Relaxed structures from a DFT study of an O vacancy near the interface of SiO2 on 4H-SiC(1-100)

They can include metastable forms and reference structures, such as a clean host or a free molecule. Learned potentials proposed many of the starting structures, and made any amorphous part.

A periodic cell (C80H4O68Si112, charge +1, net moment 1 μB), relaxed in r2SCAN:
264
Lattice="12.3112 0 0 0 10.0772 0 -0.1149 0.7693 25.09" pbc="T T T"
Si 7.649 5.176 0.215
Si 4.582 5.273 0.223
C 1.501 7.134 0.196
C 7.781 7.078 0.209
C 4.622 7.187 0.164
H 3.049 10.023 0.179
Si 10.77 5.126 0.339
Si 1.53 5.232 0.256
C 10.758 7.018 0.362
Si 0.013 2.625 1.149
C 0.025 4.51 1.135
C 9.18 4.532 1.133
C 6.115 4.574 1.093
Si 3.064 7.744 1.121
Si 6.181 7.774 1.062
Si 6.122 2.686 1.161
Si 9.207 2.687 1.23
Si 3.067 2.759 1.185
C 3.066 4.656 1.191
Si 12.303 7.73 1.171
Si 9.236 7.753 1.198
C 3.057 9.614 1.199
C 9.209 9.646 1.182
C 12.257 9.611 1.183
C 6.183 9.652 1.17
Si 1.516 0.177 2.045
Si 4.609 0.19 2.035
C 1.546 2.07 2.047
C 4.587 2.088 2.043
Si 7.684 0.183 2.099
Si 10.746 0.171 2.093
C 7.661 2.078 2.079
C 10.77 2.066 2.067
Si 0.002 5.183 2.93
Si 6.138 5.211 2.902
Si 9.206 5.203 2.921
C -0.003 7.084 2.933
C 3.067 7.127 2.914
C 6.169 7.111 2.861
C 9.229 7.1 2.947
Si 3.064 5.24 2.954
Si 1.529 2.693 3.828
Si 4.597 2.701 3.824
Si 7.676 2.698 3.84
Si 10.766 2.691 3.833
C 1.53 4.583 3.843
C 4.605 4.593 3.819
C 7.673 4.586 3.817
C 10.757 4.579 3.81
Si 1.53 7.734 3.824
Si 4.618 7.743 3.786
Si 7.685 7.729 3.816
Si 10.77 7.72 3.833
C 1.516 9.622 3.825
C 4.611 9.629 3.813
C 7.688 9.616 3.852
C 10.757 9.609 3.851
Si -0.013 0.174 4.725
Si 3.063 0.174 4.704
Si 6.142 0.178 4.714
Si 9.225 0.173 4.735
C -0.012 2.071 4.719
C 3.062 2.071 4.712
C 6.138 2.072 4.706
C 9.226 2.071 4.722
Si 1.52 5.217 5.62
Si 4.604 5.22 5.594
Si 7.681 5.219 5.597
Si 10.759 5.216 5.596
C 1.526 7.111 5.61
C 4.612 7.116 5.577
C 7.686 7.111 5.595
C 10.765 7.106 5.609
Si -0.021 2.699 6.492
Si 3.056 2.697 6.481
Si 6.144 2.697 6.469
Si 9.23 2.698 6.497
C -0.026 4.588 6.507
C 3.064 4.588 6.506
C 6.138 4.585 6.474
C 9.228 4.588 6.491
Si -0.016 7.734 6.505
Si 3.072 7.734 6.485
Si 6.149 7.738 6.475
Si 9.226 7.736 6.493
C -0.016 9.622 6.502
C 3.059 9.623 6.484
C 6.145 9.624 6.485
C 9.23 9.624 6.506
C 4.604 2.071 7.333
C 1.508 2.074 7.369
C 7.684 2.073 7.359
C 10.767 2.082 7.409
Si 1.519 10.255 7.378
Si 4.602 10.252 7.357
Si 7.686 10.256 7.371
Si 10.765 10.259 7.399
Si 6.138 5.218 8.239
C 6.157 7.11 8.249
Si -0.036 5.22 8.293
Si 3.064 5.217 8.293
Si 9.229 5.223 8.273
C -0.025 7.113 8.297
C 3.072 7.111 8.276
C 9.227 7.115 8.276
Si 1.496 2.694 9.136
Si 4.607 2.698 9.081
Si 7.682 2.701 9.123
C 7.673 4.589 9.105
Si 4.633 7.726 9.143
C 4.606 9.61 9.127
C 7.691 9.626 9.145
Si 10.766 2.71 9.198
C 1.497 4.584 9.175
C 4.622 4.587 9.175
C 10.746 4.602 9.234
Si 1.525 7.737 9.159
Si 7.688 7.742 9.153
Si 10.745 7.744 9.193
C 1.511 9.625 9.162
C 10.768 9.633 9.18
C 3.063 2.041 9.913
C 6.127 2.064 9.956
C 9.21 2.073 10.031
Si 3.07 10.221 10.011
Si 6.14 10.257 9.992
Si 9.224 10.267 10.042
C -0.003 2.101 10.13
Si -0.014 10.271 10.084
Si 7.664 5.23 10.849
Si 1.491 5.234 10.946
C 1.53 7.122 10.945
C 4.673 7.109 10.933
C 7.691 7.126 10.944
Si 4.663 5.216 10.981
Si 10.734 5.256 11.046
C 10.725 7.147 11.016
Si 3.046 2.695 11.602
Si 6.087 2.672 11.7
Si 9.222 2.679 11.799
C 3.05 4.582 11.757
C 9.137 4.556 11.787
Si 3.123 7.692 11.783
Si -0.014 7.766 11.816
Si 6.18 7.796 11.83
C 3.078 9.562 11.805
C 6.147 9.668 11.761
C 9.22 9.685 11.831
C 6.223 4.546 11.862
Si 9.179 7.81 11.885
C -0.014 9.627 11.876
Si -0.005 2.754 11.955
C -0.043 4.657 12.007
C 4.535 2.079 12.562
C 7.614 2.114 12.634
Si 4.602 10.268 12.646
C 1.629 2.05 12.654
C 10.742 2.073 12.734
Si 1.566 10.227 12.678
Si 7.654 10.327 12.667
Si 10.756 10.275 12.767
O 8.723 4.926 13.17
O 3.305 6.919 13.243
O -0.021 7.135 13.34
Si 7.17 4.438 13.518
Si 3.03 5.326 13.456
O 6.372 7.497 13.468
O 8.961 7.557 13.524
Si 0.136 5.556 13.696
H 10.659 2.448 13.763
O 7.312 2.827 13.892
O 2.162 2.507 13.958
Si 3.809 2.759 14.083
H 4.632 9.828 14.057
O 1.619 5.238 14.243
O 1.653 9.747 14.225
O 7.61 9.731 14.189
O 4.05 4.384 14.324
Si 7.64 8.103 14.335
O 10.768 9.744 14.322
O 6.675 5.122 14.866
O 11.563 5.338 15.07
O 4.291 2.051 15.437
O 2.713 7.77 15.723
Si 1.692 9.032 15.658
Si 11.125 9.383 15.85
O 7.612 7.855 15.942
O 0.184 8.518 15.993
Si 6.037 5.229 16.332
O 4.993 6.462 16.33
O 11.101 3.177 16.36
Si 11.239 4.766 16.52
O 11.461 0.66 16.649
O 9.91 8.709 16.648
O 2.228 10.135 16.742
Si 4.202 2.841 16.83
Si 3.943 7.585 16.765
O 2.84 3.773 16.902
O 5.396 3.877 16.962
O 4.592 9.083 17.006
O 9.997 5.464 17.209
O 7.279 5.41 17.301
Si 8.434 8.427 17.25
Si 11.591 2.026 17.39
Si 3.568 10.196 17.664
O 0.839 2.329 17.796
O 0.206 4.843 17.769
O 4.125 1.632 17.897
Si 1.588 3.74 17.853
O 7.715 9.721 17.965
Si 8.629 5.638 18.084
O 3.255 7.163 18.18
O 8.592 7.244 18.391
O 10.723 2.152 18.732
O 8.681 4.465 19.201
O 3.237 9.666 19.154
O 1.91 4.328 19.342
Si 3.369 8.089 19.512
Si 7.873 10.324 19.499
O 7.603 1.897 19.727
Si 0.412 4.822 19.706
O 9.462 10.049 19.714
O 4.821 7.797 20.116
O 11.771 8.654 20.241
Si 10.96 2.357 20.325
Si 8.258 3.33 20.316
O 11.982 3.619 20.415
O 0.075 6.19 20.377
O 2.097 7.749 20.418
O 6.928 9.404 20.478
Si 10.616 9.67 20.775
Si 0.572 7.673 20.89
O 11.442 0.99 21.029
O 9.611 2.821 21.035
Si 6.08 8.124 21.073
O 6.93 6.756 21.224
O 7.557 4.247 21.467
O 9.74 9.023 21.949
Si 7.741 5.718 22.18
O 9.216 6.46 22.304
O 0.599 7.855 22.479
O 5.459 8.357 22.529
Si 9.399 7.913 23.055
O 2.92 8.937 23.101
Si 2.936 4.397 23.542
Si 1.383 8.737 23.609
Si 4.453 8.929 23.633
O 0.724 10.244 23.634
O 7.31 5.518 23.732
O 1.6 5.329 23.841
O 4.239 5.377 23.814
O 4.95 10.495 23.759
O 7.642 0.896 23.863
O 10.489 0.859 23.889
O 8.024 8.25 23.9
H 10.684 5.486 24.013
O 10.683 8.107 24.031
Si 11.987 1.006 24.556
Si 6.169 1.115 24.569
Si 9.069 1.199 24.608
O 2.955 3.176 24.652
O -0.061 2.621 24.758
O 5.973 2.727 24.766
O 9.088 2.822 24.815

A periodic cell (C80H4O68Si112, charge +1, net moment 1 μB), relaxed in r2SCAN:
264
Lattice="12.3112 0 0 0 10.0772 0 -0.1149 0.7693 25.09" pbc="T T T"
Si 7.639 5.168 0.192
Si 4.572 5.29 0.203
C 7.771 7.072 0.209
C 1.505 7.176 0.219
C 4.621 7.195 0.155
H 3.051 10.03 0.176
Si 10.759 5.143 0.34
Si 1.494 5.286 0.288
C 10.753 7.035 0.36
Si 6.116 2.69 1.148
C 9.169 4.54 1.124
C 6.098 4.576 1.066
Si 3.07 7.761 1.132
Si 6.18 7.777 1.063
Si -0.002 2.648 1.16
Si 9.2 2.696 1.226
Si 3.049 2.767 1.17
C 0.01 4.534 1.15
C 3.051 4.668 1.162
Si 9.227 7.759 1.198
Si 12.29 7.757 1.177
C 3.056 9.629 1.198
C 12.249 9.636 1.189
C 6.182 9.657 1.162
C 9.207 9.654 1.177
Si 1.512 0.189 2.047
Si 4.608 0.198 2.031
C 1.539 2.084 2.038
C 4.574 2.098 2.02
Si 7.681 0.19 2.095
Si 10.737 0.185 2.098
C 7.651 2.086 2.07
C 10.76 2.08 2.07
Si -0.012 5.202 2.941
Si 3.056 5.249 2.946
Si 6.128 5.219 2.888
Si 9.195 5.213 2.916
C -0.013 7.101 2.934
C 3.065 7.135 2.913
C 6.161 7.118 2.856
C 9.22 7.109 2.946
Si 1.523 2.705 3.827
Si 4.587 2.709 3.814
Si 7.666 2.706 3.834
Si 10.755 2.703 3.837
C 1.524 4.595 3.834
C 4.596 4.6 3.803
C 7.66 4.594 3.804
C 10.744 4.59 3.808
Si 1.523 7.746 3.825
Si 7.677 7.737 3.816
Si 10.759 7.732 3.837
Si 4.615 7.751 3.788
C 1.512 9.633 3.822
C 4.606 9.639 3.808
C 7.681 9.624 3.848
C 10.748 9.621 3.852
Si -0.02 0.183 4.727
Si 3.059 0.183 4.705
Si 6.136 0.186 4.714
Si 9.216 0.182 4.738
C -0.019 2.081 4.713
C 3.056 2.08 4.704
C 6.127 2.08 4.697
C 9.214 2.08 4.718
Si 1.515 5.226 5.617
Si 4.596 5.228 5.587
Si 7.67 5.227 5.591
Si 10.748 5.225 5.596
C 1.52 7.12 5.605
C 4.606 7.123 5.572
C 7.677 7.118 5.59
C 10.756 7.116 5.607
Si -0.027 2.707 6.49
Si 3.051 2.705 6.479
Si 6.134 2.704 6.467
Si 9.218 2.706 6.496
C 3.06 4.596 6.495
C 6.128 4.592 6.466
C 9.214 4.595 6.482
C 12.278 4.596 6.496
Si -0.023 7.743 6.505
Si 3.066 7.742 6.485
Si 6.141 7.745 6.477
Si 9.216 7.744 6.493
C -0.023 9.63 6.5
C 3.054 9.631 6.482
C 6.139 9.632 6.484
C 9.221 9.632 6.506
C 4.596 2.078 7.332
C 1.504 2.08 7.363
C 7.673 2.08 7.358
C 10.758 2.089 7.4
Si 1.514 10.263 7.38
Si 4.596 10.26 7.36
Si 7.679 10.264 7.377
Si 10.758 10.267 7.401
Si 6.128 5.225 8.238
C 6.149 7.117 8.247
Si 3.06 5.224 8.285
Si 9.215 5.229 8.266
Si 12.268 5.227 8.284
C -0.032 7.12 8.289
C 3.067 7.118 8.271
C 9.217 7.122 8.269
Si 1.493 2.699 9.134
Si 4.599 2.705 9.087
Si 7.669 2.708 9.129
C 7.662 4.596 9.1
Si 4.626 7.732 9.147
C 4.601 9.616 9.127
C 7.685 9.634 9.15
Si 10.757 2.715 9.191
C 1.495 4.589 9.153
C 4.613 4.595 9.172
C 10.733 4.606 9.212
Si 1.519 7.744 9.157
Si 7.681 7.749 9.156
Si 10.736 7.75 9.187
C 1.506 9.631 9.16
C 10.761 9.639 9.18
C 3.058 2.048 9.921
C 6.115 2.071 9.966
C 9.201 2.081 10.028
Si 3.065 10.227 10.015
Si 6.133 10.264 10.001
C -0.01 2.1 10.114
Si -0.019 10.273 10.089
Si 9.221 10.275 10.053
Si 7.651 5.237 10.849
Si 1.488 5.237 10.921
C 1.522 7.128 10.936
C 4.666 7.114 10.935
C 7.684 7.135 10.942
Si 4.651 5.221 10.988
Si 10.721 5.26 11.02
C 10.716 7.153 10.998
Si 3.039 2.7 11.618
Si 6.071 2.677 11.72
Si 9.212 2.688 11.8
C 3.036 4.588 11.754
C 9.125 4.564 11.779
Si 3.112 7.698 11.783
Si -0.026 7.768 11.813
Si 6.176 7.802 11.834
C 3.076 9.569 11.802
C 6.141 9.676 11.77
C 9.224 9.695 11.845
Si -0.013 2.757 11.931
C 6.21 4.551 11.862
C -0.042 4.652 11.929
Si 9.179 7.818 11.881
C -0.018 9.629 11.888
C 4.518 2.091 12.602
C 7.607 2.118 12.639
C 1.613 2.051 12.654
C 10.737 2.091 12.722
Si 1.568 10.224 12.69
Si 4.594 10.276 12.661
Si 7.651 10.33 12.681
Si 10.763 10.296 12.795
O 8.702 4.947 13.153
O 3.276 6.926 13.241
O 12.246 7.112 13.319
Si 7.159 4.449 13.523
Si 2.985 5.334 13.46
O 6.381 7.492 13.465
O 8.976 7.563 13.517
Si 0.08 5.512 13.608
H 10.666 2.483 13.746
O 7.312 2.838 13.894
O 2.12 2.519 13.96
Si 3.764 2.774 14.13
H 4.627 9.819 14.067
O 1.554 5.242 14.207
O 1.712 9.722 14.226
O 7.61 9.72 14.198
O 3.996 4.402 14.345
Si 7.652 8.09 14.336
O 10.821 9.843 14.376
O 11.357 5.1 14.784
O 6.652 5.125 14.868
O 4.183 2.076 15.506
O 2.778 7.746 15.75
Si 1.747 9.007 15.666
O 7.636 7.81 15.934
Si 11.173 9.417 15.899
O 0.224 8.532 15.982
Si 11.301 4.701 16.341
Si 6.104 5.166 16.379
O 11 3.111 16.453
O 5.062 6.408 16.454
O 9.94 8.683 16.611
O 11.488 0.618 16.834
Si 3.978 7.527 16.827
O 2.269 10.109 16.753
Si 4.21 2.836 16.928
O 5.495 3.783 16.967
O 2.978 3.881 17.137
O 0.435 4.951 17.096
O 10.114 5.47 17.102
O 4.612 9.026 17.112
Si 8.485 8.364 17.234
O 7.404 5.29 17.286
Si 11.679 2.049 17.46
O 0.926 2.442 17.694
Si 3.573 10.154 17.724
Si 1.515 3.943 17.76
O 4.162 1.576 17.955
Si 8.782 5.561 18.022
O 7.752 9.655 17.95
O 3.245 7.092 18.218
O 8.665 7.169 18.357
O 11.047 2.205 18.941
O 8.883 4.395 19.169
O 3.153 9.593 19.195
O 1.703 4.4 19.346
Si 3.323 8.015 19.546
Si 7.965 10.241 19.478
O 9.554 9.885 19.628
O 7.82 1.825 19.753
O 4.788 7.776 20.164
Si 8.488 3.275 20.307
O 11.675 8.246 20.306
O 2.057 7.574 20.445
Si 11.19 2.159 20.542
O 6.978 9.342 20.455
Si 0.876 4.454 20.686
Si 10.619 9.421 20.741
O 11.507 0.673 21.074
O 9.827 2.79 21.103
O 0.104 3.136 21.071
O 0.231 5.843 21.059
Si 0.578 7.465 21.05
Si 6.096 8.085 21.063
O 6.927 6.697 21.226
O 7.721 4.197 21.431
O 9.643 8.974 21.93
Si 7.777 5.664 22.16
O 9.23 6.425 22.337
O 5.498 8.352 22.533
O 0.609 7.953 22.563
Si 9.363 7.889 23.066
O 2.947 8.964 23.102
Si 2.835 4.488 23.592
Si 4.485 8.938 23.62
O 7.301 5.484 23.712
Si 1.422 8.817 23.651
O 0.792 10.33 23.684
O 4.967 10.505 23.743
O 1.508 5.391 23.84
O 4.168 5.408 23.758
O 7.654 0.902 23.858
O 10.506 0.873 23.885
O 7.993 8.241 23.903
H 10.7 5.497 24.018
O 10.65 8.126 24.029
Si 11.992 1.043 24.57
Si 6.181 1.121 24.561
Si 9.079 1.206 24.602
O 2.899 3.211 24.596
O -0.075 2.662 24.762
O 5.966 2.732 24.752
O 9.093 2.829 24.811

A periodic cell (C80H4O68Si112), relaxed in r2SCAN:
264
Lattice="12.3112 0 0 0 10.0772 0 -0.1149 0.7693 25.09" pbc="T T T"
Si 4.483 5.263 0.115
C 4.588 7.185 0.133
Si 7.604 5.166 0.179
C 7.749 7.07 0.196
C 1.474 7.187 0.232
H 3.02 10.03 0.167
Si 1.449 5.295 0.298
Si 10.729 5.144 0.35
C 10.729 7.036 0.373
C 6.044 4.574 1.022
Si 6.146 7.767 1.039
Si 6.076 2.692 1.122
Si 2.995 2.784 1.073
C 9.132 4.542 1.126
Si 3.043 7.76 1.119
C 6.151 9.653 1.15
Si 9.166 2.697 1.223
Si 12.273 2.654 1.159
C 12.279 4.539 1.176
C 3.007 4.675 1.156
Si 9.199 7.76 1.194
Si 12.267 7.762 1.182
C 3.028 9.628 1.19
C 12.217 9.64 1.192
C 9.177 9.655 1.176
Si 1.484 0.196 2.036
Si 4.576 0.205 2.011
C 1.511 2.088 2.019
C 4.524 2.104 1.978
Si 7.647 0.189 2.084
Si 10.707 0.188 2.096
C 7.612 2.087 2.061
C 10.723 2.083 2.073
C 6.135 7.117 2.842
Si 3.029 5.248 2.927
Si 6.088 5.217 2.856
Si 9.164 5.213 2.912
Si 12.267 5.204 2.947
C 3.041 7.138 2.908
C 9.195 7.11 2.945
C 12.273 7.105 2.942
Si 1.5 2.709 3.807
Si 4.55 2.711 3.781
Si 7.634 2.708 3.822
Si 10.726 2.706 3.835
C 1.499 4.598 3.834
C 4.567 4.601 3.792
C 7.625 4.596 3.792
C 10.712 4.594 3.816
Si 1.502 7.749 3.82
Si 7.65 7.737 3.805
Si 10.735 7.734 3.835
Si 4.59 7.753 3.774
C 1.487 9.637 3.818
C 4.581 9.643 3.797
C 7.654 9.625 3.842
C 10.722 9.624 3.853
Si 3.035 0.187 4.695
Si 6.109 0.189 4.703
Si 9.189 0.184 4.733
Si 12.268 0.187 4.721
C 3.03 2.083 4.695
C 6.093 2.083 4.683
C 9.183 2.083 4.717
C 12.269 2.085 4.708
Si 1.495 5.229 5.612
Si 4.574 5.229 5.574
Si 7.644 5.228 5.58
Si 10.724 5.228 5.597
C 1.501 7.124 5.605
C 4.587 7.127 5.566
C 7.656 7.121 5.585
C 10.735 7.119 5.61
Si 3.03 2.708 6.47
Si 6.109 2.707 6.456
Si 9.194 2.709 6.492
Si 12.265 2.71 6.485
C 3.04 4.599 6.494
C 6.106 4.595 6.46
C 9.191 4.598 6.482
C 12.258 4.6 6.499
Si 3.048 7.745 6.481
Si 6.122 7.748 6.47
Si 9.196 7.746 6.49
Si 12.27 7.746 6.503
C 3.035 9.634 6.479
C 6.119 9.636 6.479
C 9.2 9.635 6.505
C 12.269 9.634 6.499
C 4.575 2.082 7.33
C 1.486 2.084 7.364
C 7.649 2.084 7.356
C 10.738 2.092 7.399
Si 1.495 10.266 7.379
Si 4.578 10.263 7.356
Si 7.659 10.267 7.375
Si 10.74 10.27 7.4
Si 6.113 5.228 8.232
C 6.137 7.121 8.243
Si 3.044 5.227 8.284
Si 9.2 5.232 8.266
Si 12.254 5.23 8.286
C 3.053 7.122 8.272
C 9.203 7.126 8.271
C 12.267 7.123 8.292
Si 1.479 2.703 9.137
Si 4.583 2.709 9.085
Si 7.652 2.711 9.127
C 7.646 4.6 9.099
Si 4.616 7.737 9.143
C 4.589 9.621 9.125
Si 10.743 2.718 9.192
C 1.48 4.593 9.162
C 4.6 4.598 9.168
C 10.721 4.61 9.218
Si 1.506 7.747 9.161
Si 7.668 7.753 9.155
Si 10.725 7.752 9.19
C 1.493 9.635 9.163
C 7.673 9.638 9.152
C 10.749 9.642 9.184
C 3.045 2.054 9.926
C 6.099 2.075 9.968
C 9.187 2.084 10.028
Si 3.054 10.233 10.015
Si 6.121 10.269 10.002
C -0.024 2.104 10.121
Si -0.031 10.275 10.098
Si 9.211 10.278 10.058
Si 7.643 5.24 10.848
Si 1.478 5.241 10.936
C 1.514 7.132 10.945
C 4.663 7.12 10.931
C 7.678 7.139 10.943
Si 4.645 5.226 10.983
Si 10.717 5.262 11.031
C 10.71 7.155 11.002
Si 3.033 2.704 11.628
Si 6.06 2.682 11.724
Si 9.204 2.69 11.8
C 3.035 4.594 11.755
C 9.118 4.567 11.777
Si 3.111 7.706 11.779
Si -0.035 7.767 11.828
Si 6.172 7.808 11.84
C 3.073 9.576 11.799
C 6.134 9.682 11.772
Si -0.02 2.76 11.943
C 6.204 4.556 11.862
Si 9.175 7.823 11.884
C -0.023 9.631 11.902
C 9.221 9.7 11.855
C -0.051 4.656 11.961
C 4.511 2.097 12.614
C 7.599 2.123 12.639
C 1.607 2.054 12.665
C 10.727 2.095 12.73
Si 1.57 10.224 12.703
Si 4.588 10.282 12.665
Si 7.645 10.334 12.684
Si 10.763 10.3 12.822
O 8.7 4.95 13.151
O 3.299 6.94 13.235
O 12.227 7.109 13.334
Si 7.155 4.457 13.524
Si 3.008 5.349 13.458
O 6.388 7.503 13.471
O 8.98 7.568 13.518
Si 0.093 5.517 13.661
H 10.656 2.495 13.752
O 7.306 2.845 13.893
O 2.114 2.533 13.966
H 4.623 9.82 14.068
Si 3.757 2.786 14.152
O 1.587 5.271 14.208
O 1.747 9.707 14.229
O 7.61 9.727 14.201
O 4.011 4.413 14.342
Si 7.663 8.096 14.348
O 10.851 9.866 14.408
O 6.646 5.144 14.858
O 11.473 5.116 14.921
O 4.165 2.106 15.533
Si 1.799 8.995 15.677
O 2.833 7.732 15.756
O 7.677 7.82 15.942
Si 11.226 9.436 15.936
O 0.27 8.532 15.986
Si 6.168 5.151 16.398
O 11.15 3.107 16.543
Si 11.457 4.697 16.488
O 5.122 6.389 16.518
O 9.985 8.695 16.631
O 2.335 10.1 16.749
O 11.578 0.62 16.878
Si 4.018 7.505 16.858
Si 4.253 2.839 16.974
O 5.566 3.758 16.962
O 4.662 9 17.128
O 7.523 5.24 17.227
O 10.236 5.466 17.198
O 3.056 3.885 17.275
O 0.551 4.922 17.316
Si 8.53 8.356 17.254
Si 11.808 2.033 17.559
Si 3.631 10.138 17.737
O 1.053 2.405 17.826
O 4.252 1.545 17.959
Si 1.633 3.912 18.028
Si 8.859 5.532 18.043
O 7.798 9.641 17.976
O 3.254 7.088 18.233
O 8.691 7.143 18.357
O 11.151 2.18 19.024
O 8.922 4.366 19.189
O 3.19 9.586 19.201
Si 8.051 10.205 19.512
O 1.918 4.25 19.598
Si 3.343 8.007 19.569
O 9.631 9.807 19.62
O 7.932 1.786 19.806
O 4.836 7.775 20.137
Si 8.601 3.244 20.348
O 11.712 8.149 20.338
O 2.105 7.592 20.496
O 7.041 9.314 20.481
Si 11.345 2.17 20.634
Si 10.698 9.372 20.751
O 9.945 2.799 21.148
Si 1.283 4.333 21.107
O 0.416 5.729 21.119
Si 0.621 7.341 21.084
Si 6.125 8.068 21.065
O 11.565 10.705 21.098
O 0.26 3.063 21.214
O 6.942 6.67 21.233
O 7.796 4.167 21.453
O 9.681 8.964 21.932
Si 7.805 5.642 22.161
O 9.244 6.419 22.353
O 5.486 8.34 22.521
O 0.6 7.93 22.575
Si 9.374 7.889 23.065
O 2.922 8.974 23.103
Si 2.614 4.5 23.369
Si 1.395 8.809 23.647
Si 4.461 8.929 23.601
O 3.986 5.425 23.685
O 7.295 5.47 23.703
O 0.767 10.326 23.694
O 4.952 10.495 23.724
O 7.633 0.896 23.852
O 10.478 0.867 23.886
O 1.365 5.435 23.878
O 7.993 8.241 23.894
H 10.675 5.492 24.032
O 10.646 8.129 24.046
Si 6.156 1.115 24.545
O 2.778 3.276 24.508
Si 11.964 1.043 24.566
Si 9.054 1.205 24.597
O 5.943 2.725 24.732
O 12.184 2.664 24.766
O 9.063 2.827 24.811
